Relaxed structures from a DFT study of interstitial O in amorphous In-Ga oxide (In:Ga = 1:1)

They can include metastable forms and reference structures, such as a clean host or a free molecule. Learned potentials proposed many of the starting structures, and made any amorphous part.

A periodic cell (Ga36In36O109), relaxed in r2SCAN:
181
Lattice="13.1634 0 0 0 13.1634 0 0 0 13.1634" pbc="T T T"
In 8.705 6.785 0.142
O 11.769 3.16 0.416
O 11.812 10.72 0.39
In 0.709 10.103 0.485
Ga 8.529 12.203 0.524
Ga 2.112 0.439 0.645
O 7.495 5.161 0.61
O 2.617 9.176 0.738
O 6.687 12.604 0.778
O 10.327 5.534 0.886
O 10.371 8.145 0.877
O 10.151 0.094 1.07
O 1.505 11.995 1.116
O 3.868 0.766 1.221
O 6.125 2.692 1.222
O 1.161 1.9 1.283
O 9.292 2.819 1.403
Ga 5.508 5.415 1.462
In 2.752 7.286 1.675
Ga 5.937 8.569 1.694
In 4.85 12.02 1.717
Ga 4.409 2.437 1.809
O 3.958 4.259 1.785
O 4.822 7.126 1.892
O 7.625 7.74 1.896
O 9.077 11.129 1.922
Ga 10.788 3.834 1.953
Ga 11.149 6.77 2.147
In 11.229 11.608 2.258
Ga 9.72 1.116 2.545
In 9.095 9.22 2.497
O 5.667 10.189 2.538
O 1.767 5.684 2.561
In 7.597 3.352 2.718
O 0.387 10.135 2.652
O 7.951 1.238 2.898
O 11.819 5.104 2.872
O 12.806 12.755 2.913
O 6.562 5.219 3.025
Ga 1.275 11.809 3.007
In 0.139 1.616 3.099
O 11.177 2.265 3.091
O 3.203 11.442 3.103
Ga 2.708 4.146 3.211
O 12.662 7.455 3.236
Ga 8.029 6.333 3.434
O 9.783 7.361 3.377
O 3.828 2.356 3.561
Ga 0.252 5.646 3.58
O 9.137 4.754 3.691
O 2.507 8.254 3.67
O 1.011 3.49 3.795
O 10.698 10.1 3.826
O 5.496 12.669 3.839
Ga 0.693 8.862 3.947
O 10.243 12.991 3.929
O 7.723 9.545 4.137
Ga 3.266 9.934 4.146
O 1.741 0.212 4.245
Ga 6.327 10.847 4.232
In 3.756 0.363 4.642
O 6.544 2.802 4.6
In 7.158 0.693 4.698
O 3.572 4.7 4.745
In 10.99 8.286 4.964
O 1.655 10.321 5.023
Ga 4.823 3.36 5.109
O 7.606 7.066 5.143
In 10.84 1.522 5.155
O 12.846 1.541 5.218
O 4.81 10.005 5.176
In 9.621 11.416 5.209
O 7.582 11.859 5.244
Ga 9.947 4.948 5.401
O 0.812 5.628 5.385
O 8.914 1.748 5.697
O 12.948 8.555 5.671
Ga 8.056 8.769 5.755
In 0.542 3.448 5.919
O 11.158 3.599 5.908
O 11.015 6.409 5.893
Ga 1.004 0.314 6.002
O 4.379 1.812 6.041
In 2.923 6.232 5.978
O 4.855 7.036 6.058
O 9.684 9.436 6.303
Ga 6.762 5.997 6.4
O 5.704 4.434 6.534
O 8.421 4.917 6.47
Ga 5.053 8.748 6.527
O 13.003 12.207 6.552
In 7.432 3.111 6.723
O 6.955 0.968 6.828
In 0.478 10.236 6.758
O 2.904 12.743 6.765
O 10.124 12.741 6.911
O 1.348 1.828 7.031
In 12.874 6.577 6.99
O 6.804 9.146 7.027
Ga 8.866 0.83 7.479
O 2.61 3.811 7.507
O 1.72 7.193 7.507
In 3.294 1.54 7.772
O 13.031 4.391 7.792
O 3.25 5.097 7.798
In 11.14 3.423 8.036
O 4.171 9.249 8.057
O 5.571 11.561 8.058
Ga 6.258 0.065 8.244
O 9.212 2.563 8.188
O 6.624 6.46 8.211
In 3.394 11.232 8.165
O 12.038 10.286 8.263
In 11.814 12.527 8.254
O 1.554 10.302 8.515
Ga 6.687 10.191 8.575
O 11.742 1.518 8.704
In 5.196 5.019 8.666
O 6.771 3.431 8.839
O 12.257 7.453 8.774
O 5.03 1.177 8.961
O 9.447 7.805 9.006
In 10.187 9.759 9.002
O 7.909 0.311 9.051
In 1.2 3.535 9.224
Ga 2.199 6.637 9.21
O 10.383 4.936 9.277
O 8.31 10.555 9.251
O 2.411 1.894 9.63
Ga 10.809 6.697 9.575
O 4.038 6.723 9.736
Ga 4.427 8.501 9.765
In 0.169 9.308 9.811
O 0.196 12.891 9.768
In 8.634 3.716 9.893
In 7.668 7.231 9.866
O 6.265 8.885 9.9
O 10.538 11.902 9.911
O 3.295 12.213 10.045
Ga 5.734 2.448 10.106
O 4.518 3.835 10.27
O 1.841 5.177 10.275
Ga 12.493 1.267 10.387
O 1.306 7.727 10.48
In 8.533 12.295 10.583
O 7.729 5.391 10.835
Ga 1.59 12.232 10.757
O 13.135 2.9 10.867
O 11.394 9.454 10.922
O 3.653 9.596 10.923
O 6.335 11.64 10.876
Ga 3.115 1.785 11.291
Ga 4.685 12.291 11.302
O 6.951 2.837 11.51
O 9.94 3.3 11.454
O 10.82 6.767 11.475
O 0.641 10.809 11.482
O 4.867 1.053 11.577
In 3.448 5.035 11.702
In 11.666 11.571 11.674
O 11.653 0.528 11.838
O 8.104 8.033 11.802
In 7.066 9.837 11.791
O 1.962 0.469 11.972
Ga 0.922 6.828 12.08
O 8.481 0.543 12.249
Ga 6.783 4.572 12.194
In 11.198 4.786 12.156
O 8.771 10.997 12.257
O 2.693 3.175 12.408
Ga 11.338 8.377 12.441
O 0.022 5.266 12.506
O 5.205 5.307 12.731
Ga 3.875 9.697 12.696
In 10.221 1.734 12.801
In 0.638 3.267 12.902
O 2.538 6.508 12.877
O 4.108 11.546 12.902
In 6.613 1.274 12.957
O 13.1 8.153 12.975
O 5.618 9.115 13.113

A periodic cell (Ga36In36O109), relaxed in HSE06:
181
Lattice="13.1634 0 0 0 13.1634 0 0 0 13.1634" pbc="T T T"
In 8.689 6.819 0.164
O 11.748 3.17 0.4
O 11.839 10.771 0.402
In 0.706 10.101 0.495
Ga 8.509 12.211 0.528
Ga 2.101 0.449 0.642
O 7.474 5.204 0.565
O 2.601 9.155 0.702
O 6.681 12.644 0.804
O 10.311 5.552 0.89
O 10.373 8.148 0.867
O 10.127 0.113 1.065
O 1.517 11.994 1.103
O 3.849 0.776 1.236
O 6.138 2.675 1.247
O 1.121 1.894 1.259
O 9.29 2.835 1.419
Ga 5.515 5.411 1.45
In 2.763 7.288 1.67
Ga 5.938 8.579 1.693
In 4.84 12.037 1.718
Ga 4.427 2.429 1.839
O 3.971 4.245 1.809
Ga 10.792 3.845 1.945
O 4.83 7.126 1.875
O 7.63 7.761 1.9
O 9.097 11.129 1.902
Ga 11.145 6.782 2.149
In 11.226 11.633 2.257
Ga 9.727 1.127 2.543
In 9.093 9.24 2.512
O 5.658 10.207 2.517
O 1.788 5.697 2.588
In 7.601 3.348 2.742
O 0.398 10.15 2.66
O 11.842 5.117 2.839
O 7.977 1.264 2.946
O 12.818 12.772 2.889
O 6.59 5.215 2.995
Ga 1.281 11.821 2.986
In 0.145 1.621 3.098
O 11.188 2.278 3.078
O 3.197 11.444 3.097
Ga 2.72 4.156 3.228
O 12.665 7.466 3.234
Ga 8.036 6.338 3.439
O 9.785 7.383 3.373
O 3.853 2.345 3.584
Ga 0.256 5.677 3.577
O 2.501 8.282 3.626
O 9.145 4.772 3.705
O 1.04 3.465 3.799
O 10.695 10.12 3.817
O 5.482 12.678 3.857
O 10.266 13.007 3.932
Ga 0.699 8.875 3.951
O 7.678 9.524 4.108
Ga 3.259 9.942 4.14
Ga 6.314 10.851 4.214
O 1.746 0.194 4.26
O 6.556 2.8 4.626
In 3.752 0.375 4.659
In 7.157 0.688 4.712
O 3.576 4.683 4.771
In 10.987 8.302 4.964
In 10.837 1.568 5.125
Ga 4.833 3.349 5.133
O 7.607 7.057 5.148
O 1.666 10.29 5.052
O 12.837 1.545 5.214
O 4.809 9.999 5.155
In 9.637 11.433 5.211
O 7.602 11.853 5.189
Ga 9.951 4.963 5.411
O 0.811 5.612 5.381
O 8.932 1.721 5.724
O 12.937 8.566 5.667
Ga 8.036 8.778 5.728
In 0.572 3.436 5.911
O 11.141 3.604 5.913
O 11.027 6.419 5.879
Ga 0.989 0.309 5.999
In 2.937 6.204 6.009
O 4.381 1.805 6.059
O 4.833 7.048 6.063
O 9.666 9.434 6.242
Ga 6.791 5.984 6.413
O 5.724 4.435 6.542
O 8.429 4.903 6.476
Ga 5.046 8.757 6.517
O 13.01 12.199 6.581
In 7.446 3.098 6.733
O 6.967 0.957 6.835
In 0.47 10.23 6.766
O 2.915 12.736 6.789
O 10.104 12.687 6.947
O 1.369 1.819 7
In 12.876 6.563 6.978
O 6.797 9.16 7.009
Ga 8.877 0.814 7.491
O 2.626 3.806 7.53
O 1.717 7.142 7.508
In 3.292 1.526 7.776
O 13.038 4.349 7.778
O 3.271 5.055 7.797
In 11.143 3.401 8.026
O 4.175 9.268 8.048
O 5.578 11.566 8.074
O 9.217 2.55 8.2
O 6.632 6.463 8.21
In 3.39 11.23 8.171
Ga 6.261 0.069 8.255
O 12.028 10.273 8.286
In 11.798 12.504 8.266
O 1.552 10.278 8.508
Ga 6.699 10.195 8.563
O 11.727 1.493 8.695
In 5.209 5.029 8.668
O 6.781 3.432 8.835
O 12.27 7.423 8.759
O 5.037 1.186 8.967
O 9.465 7.817 9.031
O 7.914 0.291 9.055
In 10.197 9.769 9.089
In 1.209 3.538 9.226
O 10.381 4.926 9.241
Ga 2.196 6.644 9.222
O 8.314 10.55 9.262
O 2.421 1.902 9.623
Ga 10.82 6.679 9.554
O 4.033 6.742 9.701
Ga 4.438 8.509 9.746
In 0.176 9.309 9.817
O 0.173 12.876 9.787
In 8.642 3.73 9.878
In 7.68 7.239 9.857
O 6.275 8.882 9.882
O 10.536 11.888 9.95
Ga 5.736 2.467 10.098
O 3.287 12.198 10.05
O 4.539 3.862 10.273
O 1.857 5.171 10.267
Ga 12.472 1.262 10.377
O 1.283 7.716 10.486
In 8.521 12.29 10.596
O 13.145 2.878 10.845
O 7.696 5.389 10.786
Ga 1.585 12.229 10.76
O 11.412 9.453 10.944
O 3.673 9.582 10.924
O 6.324 11.632 10.884
Ga 3.111 1.771 11.287
Ga 4.681 12.287 11.305
O 6.93 2.845 11.515
O 9.922 3.325 11.459
O 10.833 6.755 11.454
O 0.641 10.806 11.482
O 4.856 1.045 11.583
In 3.43 5.012 11.713
In 11.696 11.59 11.687
O 11.626 0.544 11.831
O 8.092 8.028 11.797
In 7.05 9.828 11.78
O 1.965 0.459 11.97
Ga 0.913 6.82 12.092
O 8.465 0.55 12.247
Ga 6.768 4.593 12.162
In 11.174 4.799 12.18
O 8.72 11.003 12.265
O 2.663 3.164 12.387
Ga 11.341 8.343 12.43
O 0.008 5.25 12.476
O 5.18 5.274 12.732
Ga 3.878 9.698 12.694
In 10.196 1.747 12.792
In 0.613 3.255 12.876
O 2.518 6.476 12.891
O 4.122 11.54 12.908
In 6.603 1.289 12.951
O 13.094 8.147 12.983
O 5.619 9.114 13.111

A periodic cell (Ga36In36O109, charge -1, net moment 1 μB), relaxed in r2SCAN:
181
Lattice="13.1634 0 0 0 13.1634 0 0 0 13.1634" pbc="T T T"
In 8.72 6.714 0.176
O 11.728 10.634 0.217
O 11.805 3.122 0.372
In 0.706 10.138 0.385
Ga 8.582 12.171 0.481
Ga 2.123 0.412 0.606
O 7.556 5.063 0.7
O 2.603 9.239 0.782
O 6.736 12.571 0.757
O 10.365 5.499 0.885
O 10.356 8.119 0.912
O 10.184 0.064 1.028
O 1.524 11.981 1.146
O 3.881 0.756 1.178
O 1.161 1.865 1.237
O 6.116 2.687 1.15
O 9.347 2.799 1.358
Ga 5.451 5.459 1.52
Ga 4.392 2.454 1.722
O 3.926 4.279 1.742
In 2.712 7.37 1.733
Ga 5.948 8.572 1.719
In 4.863 12.034 1.707
Ga 10.864 3.785 1.912
O 7.609 7.703 1.947
O 9.162 11.072 1.864
O 4.785 7.175 1.963
Ga 11.118 6.74 2.178
In 11.298 11.494 2.189
O 0.108 10.154 2.443
O 5.875 10.274 2.422
Ga 9.749 1.086 2.509
In 9.116 9.177 2.498
In 7.629 3.393 2.617
O 1.78 5.718 2.576
O 7.976 1.266 2.846
O 11.806 5.074 2.907
O 12.764 12.764 2.883
O 6.502 5.218 3.048
In 0.163 1.598 3.08
O 11.196 2.238 3.085
Ga 1.199 11.789 3.062
Ga 2.688 4.147 3.189
O 12.618 7.434 3.215
O 3.223 11.505 3.2
O 9.766 7.344 3.433
O 3.841 2.367 3.481
Ga 7.968 6.331 3.494
Ga 0.256 5.668 3.569
O 2.326 8.425 3.601
O 0.981 3.501 3.724
O 9.082 4.774 3.729
Ga 0.512 8.943 3.794
O 5.532 12.71 3.785
O 10.713 10.073 3.884
O 10.21 12.969 3.904
O 1.708 0.327 4.223
O 7.847 9.63 4.168
Ga 6.4 10.905 4.157
Ga 3.117 9.997 4.29
In 3.739 0.379 4.533
O 6.596 2.851 4.534
In 7.174 0.766 4.662
O 3.596 4.67 4.71
O 1.237 10.601 4.67
O 5.011 9.716 4.801
Ga 4.882 3.36 5.016
In 10.938 8.282 5.049
In 10.824 1.438 5.159
O 12.822 1.549 5.235
O 7.487 7.094 5.169
In 9.571 11.395 5.163
O 7.566 11.93 5.233
Ga 9.924 4.956 5.423
O 0.794 5.593 5.387
O 8.924 1.831 5.678
O 12.955 8.562 5.655
In 0.295 3.501 5.811
Ga 7.953 8.792 5.789
O 4.44 1.808 5.939
O 11.163 3.611 5.931
O 11.024 6.399 5.924
Ga 1.082 0.459 6.045
O 3.292 9.862 6.184
In 2.98 5.797 6.308
O 4.756 6.948 6.327
O 9.61 9.433 6.382
O 5.69 4.434 6.513
O 8.416 4.992 6.515
Ga 6.673 6.06 6.502
Ga 4.822 8.743 6.555
In 0.434 10.344 6.63
O 13.07 12.351 6.608
In 7.445 3.178 6.725
O 6.974 1.042 6.8
O 10.12 12.811 6.843
O 2.842 12.886 6.762
O 1.47 2.127 6.919
In 12.922 6.604 6.974
O 6.657 9.098 6.999
Ga 8.858 0.887 7.466
O 1.793 6.917 7.642
In 3.381 1.682 7.689
O 3.165 4.289 7.835
O 13.078 4.427 7.796
O 5.539 11.624 7.936
In 3.375 11.196 8.023
In 11.173 3.469 8.087
O 11.975 10.332 8.149
Ga 6.252 0.087 8.173
O 9.234 2.607 8.192
In 11.78 12.565 8.224
O 4.496 9.335 8.349
O 6.579 6.338 8.352
O 1.533 10.19 8.381
Ga 6.464 10.114 8.584
O 11.776 1.547 8.668
In 5.041 4.916 8.674
O 12.255 7.513 8.715
In 10.073 9.779 8.8
O 5.052 1.222 8.918
O 6.773 3.454 8.864
O 7.884 0.35 9.028
O 9.432 7.797 9.022
In 1.376 3.629 9.104
O 8.181 10.551 9.105
O 10.415 4.987 9.31
Ga 2.144 6.684 9.416
O 2.465 1.924 9.559
Ga 10.842 6.763 9.606
In 0.096 9.316 9.714
O 0.214 12.895 9.71
O 4.006 6.645 9.786
O 10.464 11.902 9.812
In 8.646 3.734 9.911
In 7.698 7.16 9.938
Ga 4.502 8.4 9.934
O 3.301 12.112 9.984
Ga 5.791 2.423 10.121
O 6.332 8.786 10.056
Ga 12.571 1.306 10.333
O 4.564 3.783 10.424
O 1.853 5.165 10.399
In 8.452 12.229 10.503
O 1.184 7.753 10.559
Ga 1.609 12.237 10.7
O 0.089 2.92 10.788
O 11.373 9.455 10.84
O 6.293 11.548 10.826
O 7.844 5.369 10.997
O 3.561 9.431 11.018
Ga 3.168 1.822 11.235
Ga 4.67 12.26 11.255
O 10.023 3.271 11.401
O 0.632 10.827 11.412
O 4.905 1.014 11.531
O 7.012 2.811 11.527
O 10.91 6.808 11.49
In 11.638 11.573 11.54
O 11.698 0.526 11.758
In 3.476 5.035 11.813
In 7.086 9.782 11.836
O 2.029 0.46 11.918
O 8.179 8.005 11.876
In 11.221 4.801 12.131
O 8.508 0.497 12.192
Ga 0.885 6.839 12.175
O 8.771 10.972 12.199
Ga 6.808 4.511 12.284
O 2.748 3.137 12.45
Ga 11.329 8.505 12.475
O 0.035 5.251 12.575
In 10.252 1.698 12.747
Ga 3.882 9.686 12.743
In 0.664 3.238 12.847
O 5.272 5.381 12.78
In 6.649 1.226 12.938
O 2.538 6.549 12.926
O 4.133 11.536 12.887
O 13.077 8.171 13.036
O 5.615 9.06 13.126

A periodic cell (Ga36In36O109, charge -1, net moment 1 μB), relaxed in HSE06:
181
Lattice="13.1634 0 0 0 13.1634 0 0 0 13.1634" pbc="T T T"
In 8.689 6.755 0.204
O 11.774 10.727 0.241
O 11.779 3.135 0.359
In 0.695 10.134 0.395
Ga 8.565 12.185 0.491
Ga 2.11 0.412 0.615
O 7.494 5.126 0.654
O 2.588 9.212 0.749
O 6.736 12.622 0.784
O 10.332 5.524 0.882
O 10.363 8.129 0.886
O 10.154 0.096 1.027
O 1.537 11.972 1.149
O 3.862 0.765 1.205
O 1.118 1.853 1.214
O 6.138 2.667 1.194
O 9.334 2.825 1.384
Ga 5.488 5.451 1.495
In 2.736 7.361 1.722
Ga 5.953 8.585 1.714
In 4.865 12.051 1.706
Ga 4.419 2.445 1.763
O 3.957 4.265 1.775
Ga 10.86 3.794 1.91
O 4.806 7.168 1.937
O 7.621 7.73 1.946
O 9.186 11.081 1.852
Ga 11.12 6.756 2.166
In 11.304 11.523 2.19
O 5.853 10.289 2.406
Ga 9.756 1.099 2.515
In 9.122 9.202 2.508
O 0.118 10.157 2.451
O 1.807 5.73 2.603
In 7.63 3.383 2.67
O 8.004 1.291 2.908
O 11.83 5.088 2.855
O 12.782 12.769 2.88
O 6.544 5.217 3.032
In 0.177 1.596 3.086
O 11.212 2.248 3.075
Ga 1.204 11.776 3.061
Ga 2.707 4.16 3.207
O 12.63 7.436 3.197
O 3.223 11.51 3.202
O 9.777 7.366 3.418
O 3.861 2.356 3.512
Ga 7.987 6.338 3.505
Ga 0.261 5.679 3.558
O 2.332 8.436 3.577
O 1.006 3.485 3.723
O 9.1 4.789 3.749
Ga 0.518 8.941 3.791
O 5.525 12.713 3.802
O 10.703 10.093 3.879
O 10.238 12.991 3.915
O 7.798 9.593 4.135
Ga 6.394 10.901 4.136
O 1.714 0.319 4.246
Ga 3.118 9.997 4.275
In 3.737 0.383 4.526
O 6.589 2.835 4.576
In 7.174 0.75 4.684
O 3.59 4.645 4.749
O 1.246 10.591 4.68
O 5.007 9.718 4.81
In 10.927 8.3 5.049
In 10.828 1.488 5.134
Ga 4.87 3.332 5.064
O 12.821 1.557 5.24
O 7.513 7.082 5.185
In 9.6 11.421 5.176
O 7.593 11.914 5.182
Ga 9.925 4.967 5.445
O 0.774 5.578 5.376
O 12.938 8.576 5.639
O 8.94 1.81 5.708
In 0.33 3.49 5.81
Ga 7.949 8.802 5.769
O 11.167 3.622 5.934
O 11.021 6.417 5.917
O 4.423 1.773 5.968
Ga 1.073 0.446 6.051
O 3.332 9.868 6.163
In 2.992 5.81 6.316
O 4.763 6.947 6.314
O 9.601 9.439 6.338
O 5.697 4.423 6.532
O 8.41 4.967 6.519
Ga 6.688 6.041 6.504
Ga 4.842 8.736 6.554
In 0.419 10.342 6.629
O 13.061 12.343 6.625
In 7.446 3.158 6.741
O 6.987 1.021 6.811
O 2.822 12.845 6.801
O 1.493 2.106 6.909
O 10.111 12.771 6.873
In 12.918 6.594 6.955
O 6.667 9.11 6.994
Ga 8.874 0.873 7.476
O 1.777 6.917 7.621
In 3.371 1.586 7.71
O 3.16 4.347 7.849
O 13.091 4.39 7.787
In 3.375 11.17 8.04
O 5.546 11.62 7.963
In 11.185 3.442 8.075
Ga 6.269 0.079 8.194
O 9.244 2.591 8.204
O 11.966 10.32 8.169
In 11.772 12.548 8.237
O 6.579 6.339 8.345
O 4.495 9.332 8.338
O 1.525 10.173 8.361
Ga 6.483 10.116 8.582
O 11.765 1.526 8.665
In 5.043 4.928 8.67
O 12.262 7.488 8.699
O 5.067 1.214 8.93
O 6.784 3.443 8.862
In 10.09 9.783 8.882
O 7.905 0.321 9.029
O 9.444 7.803 9.031
In 1.402 3.635 9.096
O 8.193 10.535 9.139
O 10.409 4.969 9.261
Ga 2.141 6.682 9.394
O 2.488 1.939 9.56
Ga 10.846 6.732 9.565
In 0.103 9.31 9.71
O 0.199 12.885 9.731
O 3.995 6.665 9.755
O 10.472 11.887 9.848
In 8.654 3.741 9.891
In 7.703 7.168 9.918
Ga 4.504 8.405 9.924
O 6.334 8.783 10.04
O 3.295 12.105 9.99
Ga 5.779 2.441 10.115
Ga 12.558 1.303 10.328
O 4.576 3.814 10.411
O 1.851 5.172 10.386
O 1.177 7.743 10.543
In 8.453 12.228 10.522
Ga 1.605 12.227 10.704
O 0.11 2.899 10.77
O 6.29 11.549 10.836
O 7.815 5.367 10.936
O 11.381 9.454 10.853
O 3.582 9.433 11.021
Ga 3.153 1.803 11.248
Ga 4.669 12.261 11.26
O 9.998 3.3 11.412
O 10.914 6.781 11.449
O 0.632 10.816 11.406
O 4.89 1.014 11.542
O 6.98 2.825 11.534
In 11.669 11.591 11.554
O 11.67 0.546 11.749
In 3.446 5.019 11.806
In 7.077 9.774 11.821
O 2.029 0.442 11.925
O 8.168 7.996 11.863
O 8.495 0.511 12.19
Ga 6.782 4.548 12.231
In 11.193 4.811 12.159
Ga 0.879 6.83 12.163
O 8.724 10.982 12.216
O 2.714 3.135 12.429
Ga 11.322 8.433 12.429
O 0.016 5.241 12.546
In 10.229 1.713 12.741
Ga 3.885 9.692 12.745
In 0.637 3.231 12.826
O 5.228 5.355 12.762
In 6.644 1.25 12.934
O 2.511 6.519 12.934
O 4.149 11.536 12.896
O 13.065 8.17 13.01
O 5.619 9.067 13.123

A periodic cell (Ga36In36O109, charge -2), relaxed in r2SCAN:
181
Lattice="13.1634 0 0 0 13.1634 0 0 0 13.1634" pbc="T T T"
In 8.758 6.716 0.157
O 11.702 10.595 0.184
O 11.816 3.12 0.374
In 0.712 10.137 0.381
Ga 8.589 12.167 0.474
Ga 2.127 0.393 0.587
O 7.67 5.025 0.661
O 2.603 9.231 0.761
O 6.751 12.586 0.758
O 10.412 5.502 0.912
O 10.349 8.12 0.93
O 10.187 0.062 1.019
O 6.111 2.689 1.138
O 3.883 0.75 1.165
O 1.163 1.846 1.221
O 1.559 11.961 1.157
O 9.373 2.791 1.358
Ga 5.379 5.467 1.543
Ga 4.389 2.444 1.717
O 3.887 4.268 1.732
Ga 5.947 8.579 1.726
In 4.878 12.033 1.72
In 2.696 7.401 1.772
Ga 10.884 3.789 1.922
O 7.607 7.693 1.949
O 9.183 11.062 1.85
O 4.767 7.19 1.987
Ga 11.119 6.742 2.211
In 11.309 11.47 2.184
O 0.066 10.143 2.404
O 5.922 10.292 2.388
Ga 9.761 1.082 2.503
In 9.11 9.174 2.506
In 7.64 3.397 2.588
O 1.776 5.729 2.603
O 7.99 1.28 2.849
O 12.768 12.768 2.836
O 11.812 5.073 2.952
O 6.502 5.21 2.994
In 0.168 1.592 3.078
O 11.208 2.237 3.09
Ga 1.208 11.798 3.061
Ga 2.674 4.139 3.199
O 12.617 7.45 3.237
O 3.231 11.529 3.255
O 3.84 2.368 3.475
Ga 7.963 6.333 3.474
O 9.77 7.349 3.453
Ga 0.255 5.697 3.598
O 2.325 8.474 3.612
O 0.979 3.484 3.733
O 9.076 4.781 3.721
Ga 0.514 8.981 3.795
O 5.542 12.732 3.765
O 10.716 10.075 3.889
O 10.213 12.964 3.895
O 1.701 0.351 4.214
O 7.873 9.649 4.173
Ga 6.362 10.867 4.175
Ga 3.122 10.036 4.421
In 3.739 0.358 4.525
O 6.598 2.863 4.524
O 1.173 10.645 4.617
In 7.167 0.767 4.655
O 3.591 4.673 4.71
O 4.997 9.794 4.87
Ga 4.879 3.361 5.009
O 7.456 7.093 5.136
In 10.962 8.307 5.072
In 9.545 11.388 5.143
In 10.82 1.427 5.16
O 7.547 11.932 5.232
O 12.814 1.528 5.253
Ga 9.922 4.968 5.422
O 0.802 5.585 5.406
O 8.926 1.841 5.674
O 12.988 8.56 5.68
In 0.294 3.487 5.815
Ga 7.931 8.785 5.779
O 4.445 1.808 5.927
O 11.164 3.619 5.93
O 11.032 6.409 5.925
Ga 1.085 0.442 6.04
In 2.975 5.82 6.309
O 4.721 6.998 6.317
O 2.948 9.761 6.299
O 9.594 9.421 6.384
O 5.679 4.456 6.499
O 8.41 5.014 6.504
Ga 6.613 6.108 6.483
Ga 4.708 8.827 6.489
O 13.153 12.283 6.629
In 7.444 3.201 6.71
In 0.652 10.277 6.67
O 2.872 12.877 6.733
O 6.977 1.059 6.796
O 10.135 12.816 6.822
O 1.481 2.113 6.915
In 12.917 6.605 6.988
O 6.635 9.055 6.988
Ga 8.867 0.893 7.456
In 3.393 1.66 7.677
O 1.777 6.915 7.671
O 3.165 4.305 7.832
O 13.084 4.411 7.801
O 5.549 11.628 7.925
In 3.37 11.177 8.007
In 11.179 3.458 8.089
O 11.984 10.282 8.125
Ga 6.263 0.089 8.164
O 9.238 2.611 8.192
In 11.814 12.508 8.19
O 6.564 6.346 8.338
O 4.502 9.356 8.325
Ga 6.471 10.098 8.534
O 11.778 1.524 8.643
O 1.49 10.351 8.599
In 5.04 4.927 8.673
In 10.068 9.767 8.739
O 6.773 3.455 8.849
O 12.259 7.474 8.754
O 5.065 1.228 8.914
O 7.9 0.34 9.013
O 9.43 7.788 9.021
In 1.393 3.627 9.1
O 8.182 10.544 9.08
O 10.419 4.981 9.314
Ga 2.144 6.678 9.44
O 2.486 1.925 9.548
Ga 10.828 6.758 9.64
In 0.065 9.292 9.737
O 0.195 12.872 9.722
O 4.006 6.664 9.788
O 10.473 11.889 9.787
In 8.645 3.741 9.903
In 7.683 7.169 9.922
Ga 4.499 8.42 9.909
O 6.329 8.8 10.041
O 3.331 12.133 9.968
Ga 5.788 2.436 10.116
Ga 12.561 1.289 10.313
O 4.592 3.819 10.432
O 1.874 5.149 10.411
In 8.464 12.214 10.487
O 1.189 7.745 10.588
Ga 1.618 12.165 10.637
O 0.097 2.898 10.772
O 11.366 9.441 10.847
O 6.312 11.562 10.843
O 7.809 5.369 10.959
O 3.578 9.456 11.008
Ga 3.153 1.772 11.233
Ga 4.68 12.255 11.255
O 10.018 3.284 11.409
O 0.625 10.824 11.449
O 4.907 1.014 11.526
O 7.015 2.811 11.519
O 10.872 6.808 11.526
In 11.646 11.574 11.517
O 11.687 0.527 11.748
In 3.486 5.019 11.838
In 7.078 9.781 11.833
O 2.026 0.409 11.897
O 8.159 7.998 11.87
In 11.226 4.804 12.147
O 8.516 0.494 12.175
Ga 0.895 6.832 12.203
O 8.771 10.965 12.193
Ga 6.832 4.511 12.293
O 2.753 3.108 12.435
Ga 11.335 8.56 12.518
O 0.048 5.235 12.563
In 10.25 1.7 12.742
Ga 3.893 9.683 12.74
In 0.668 3.217 12.83
O 5.291 5.369 12.818
In 6.653 1.224 12.923
O 4.158 11.529 12.893
O 2.545 6.53 12.96
O 13.077 8.156 13.06
O 5.613 9.029 13.119
